Relaxed structures from a DFT study of the reaction AlCl3(g) → AlCl2* + Cl* (dissociative adsorption; AlCl2 goes to the Si atom and Cl to the C atom) at an atom of a step's edge and a top atom bonded to it (bare Si and bare C) on otherwise H-covered 4H-SiC(000-1) with bilayer steps

They can include metastable forms and reference structures, such as a clean host or a free molecule. Learned potentials proposed many of the starting structures, and made any amorphous part.

A slab (AlC80Cl3H70Si80), relaxed in r2SCAN+rVV10 with the first 96 atoms held:
234
Lattice="12.2996 0 0 0 21.3035 0 0 0 22.5" pbc="T T F"
H 0 0 6
H 3.075 0 6
H 6.15 0 6
H 9.225 0 6
H 1.537 2.663 6
H 4.612 2.663 6
H 7.687 2.663 6
H 10.762 2.663 6
H 0 5.326 6
H 3.075 5.326 6
H 6.15 5.326 6
H 9.225 5.326 6
H 1.537 7.989 6
H 4.612 7.989 6
H 7.687 7.989 6
H 10.762 7.989 6
H 0 10.652 6
H 3.075 10.652 6
H 6.15 10.652 6
H 9.225 10.652 6
H 1.537 13.315 6
H 4.612 13.315 6
H 7.687 13.315 6
H 10.762 13.315 6
H 0 15.978 6
H 3.075 15.978 6
H 6.15 15.978 6
H 9.225 15.978 6
H 1.537 18.641 6
H 4.612 18.641 6
H 7.687 18.641 6
H 10.762 18.641 6
Si 0 0 7.49
Si 3.075 0 7.49
Si 6.15 0 7.49
Si 9.225 0 7.49
Si 1.537 2.663 7.49
Si 4.612 2.663 7.49
Si 7.687 2.663 7.49
Si 10.762 2.663 7.49
Si 0 5.326 7.49
Si 3.075 5.326 7.49
Si 6.15 5.326 7.49
Si 9.225 5.326 7.49
Si 1.537 7.989 7.49
Si 4.612 7.989 7.49
Si 7.687 7.989 7.49
Si 10.762 7.989 7.49
Si 0 10.652 7.49
Si 3.075 10.652 7.49
Si 6.15 10.652 7.49
Si 9.225 10.652 7.49
Si 1.537 13.315 7.49
Si 4.612 13.315 7.49
Si 7.687 13.315 7.49
Si 10.762 13.315 7.49
Si 0 15.978 7.49
Si 3.075 15.978 7.49
Si 6.15 15.978 7.49
Si 9.225 15.978 7.49
Si 1.537 18.641 7.49
Si 4.612 18.641 7.49
Si 7.687 18.641 7.49
Si 10.762 18.641 7.49
C 0 1.775 8.117
C 3.075 1.775 8.117
C 6.15 1.775 8.117
C 9.225 1.775 8.117
C 1.537 4.438 8.117
C 4.612 4.438 8.117
C 7.687 4.438 8.117
C 10.762 4.438 8.117
C 0 7.101 8.117
C 3.075 7.101 8.117
C 6.15 7.101 8.117
C 9.225 7.101 8.117
C 1.537 9.764 8.117
C 4.612 9.764 8.117
C 7.687 9.764 8.117
C 10.762 9.764 8.117
C 0 12.427 8.117
C 3.075 12.427 8.117
C 6.15 12.427 8.117
C 9.225 12.427 8.117
C 1.537 15.09 8.117
C 4.612 15.09 8.117
C 7.687 15.09 8.117
C 10.762 15.09 8.117
C 0 17.753 8.117
C 3.075 17.753 8.117
C 6.15 17.753 8.117
C 9.225 17.753 8.117
C 1.537 20.416 8.117
C 4.612 20.416 8.117
C 7.687 20.416 8.117
C 10.762 20.416 8.117
Si 0 1.779 10.003
Si 3.074 1.778 10.003
Si 6.149 1.778 10.003
Si 9.225 1.778 10.003
Si 1.537 4.441 9.999
Si 4.61 4.438 9.998
Si 7.688 4.436 9.999
Si 10.763 4.44 9.999
Si 0 7.104 10
Si 3.072 7.103 9.998
Si 6.149 7.086 9.998
Si 9.228 7.101 9.998
Si 1.533 9.765 9.996
Si 4.6 9.765 10.001
Si 7.702 9.763 9.998
Si 10.767 9.763 9.997
Si 0 12.425 9.999
Si 3.075 12.422 10.003
Si 6.146 12.424 10.001
Si 9.227 12.426 9.996
Si 1.538 15.089 10.009
Si 4.612 15.09 10.009
Si 7.687 15.09 10.009
Si 10.762 15.091 10.008
Si 0 17.747 10.014
Si 3.075 17.747 10.014
Si 6.15 17.747 10.014
Si 9.224 17.747 10.014
Si 1.537 20.422 9.986
Si 4.612 20.422 9.986
Si 7.687 20.422 9.986
Si 10.762 20.422 9.986
C 1.537 0.889 10.59
C 4.612 0.889 10.59
C 7.687 0.889 10.59
C 10.762 0.889 10.59
C 0 3.554 10.591
C 3.074 3.554 10.591
C 6.149 3.555 10.591
C 9.226 3.554 10.592
C 1.537 6.216 10.583
C 4.609 6.214 10.581
C 7.689 6.214 10.584
C 10.763 6.215 10.583
C 0 8.875 10.629
C 3.071 8.878 10.616
C 6.153 8.857 10.645
C 9.23 8.873 10.624
C 1.536 11.536 10.63
C 4.612 11.53 10.649
C 7.687 11.536 10.623
C 10.762 11.534 10.629
C 0 14.196 10.629
C 3.075 14.194 10.63
C 6.149 14.194 10.629
C 9.225 14.196 10.628
C 0 19.537 10.567
C 3.075 19.537 10.567
C 6.15 19.537 10.567
C 9.224 19.537 10.567
C 1.537 16.867 10.664
C 4.612 16.867 10.664
C 7.687 16.867 10.664
C 10.762 16.867 10.664
H 1.537 0.883 11.692
H 4.612 0.883 11.692
H 7.687 0.883 11.692
H 10.762 0.883 11.692
H 0 3.558 11.693
H 3.075 3.558 11.693
H 6.149 3.558 11.693
H 9.225 3.557 11.693
H 1.538 6.201 11.682
H 4.603 6.194 11.68
H 7.695 6.193 11.684
H 10.763 6.2 11.682
H 0 19.584 11.661
H 3.075 19.583 11.661
H 6.15 19.584 11.661
H 9.225 19.584 11.661
Si 0.003 8.869 12.512
Si 3.07 8.878 12.492
Si 9.234 8.871 12.501
Si 6.141 9.005 12.485
Si 1.534 11.519 12.521
Si 7.694 11.542 12.509
Si 10.764 11.519 12.521
Si 0 14.176 12.518
Si 3.074 14.177 12.519
Si 6.148 14.175 12.519
Si 9.226 14.18 12.518
Si 4.604 11.518 12.56
Si 1.537 16.846 12.566
Si 4.612 16.845 12.566
Si 7.686 16.844 12.566
Si 10.762 16.847 12.566
H 0.002 7.468 13.033
H 3.072 7.467 12.977
H 9.218 7.473 13.029
C 1.539 9.741 13.11
C 10.763 9.739 13.118
C 7.7 9.754 13.097
C 3.066 12.403 13.126
C 6.153 12.399 13.122
C 9.229 12.404 13.116
C 12.298 12.401 13.117
C 1.536 15.053 13.115
C 4.611 15.052 13.116
C 7.686 15.051 13.115
C 10.763 15.054 13.115
C 4.601 9.736 13.164
C 0 17.604 13.313
C 3.075 17.602 13.313
C 6.149 17.602 13.313
C 9.224 17.602 13.313
H 0.001 18.695 13.303
H 3.075 18.693 13.303
H 6.15 18.692 13.303
H 9.222 18.693 13.303
Cl 6.05 7.206 13.851
H 1.552 9.725 14.208
H 10.759 9.734 14.217
H 7.695 9.771 14.194
H -0.001 12.406 14.217
H 3.054 12.414 14.227
H 6.176 12.401 14.222
H 9.218 12.405 14.216
H 1.537 15.04 14.216
H 4.612 15.038 14.217
H 7.687 15.038 14.215
H 10.762 15.041 14.216
H 0 17.303 14.369
H 3.075 17.302 14.37
H 6.149 17.301 14.37
H 9.224 17.301 14.369
Al 4.821 9.02 14.967
Cl 3.22 8.095 15.986
Cl 6.15 9.968 16.321
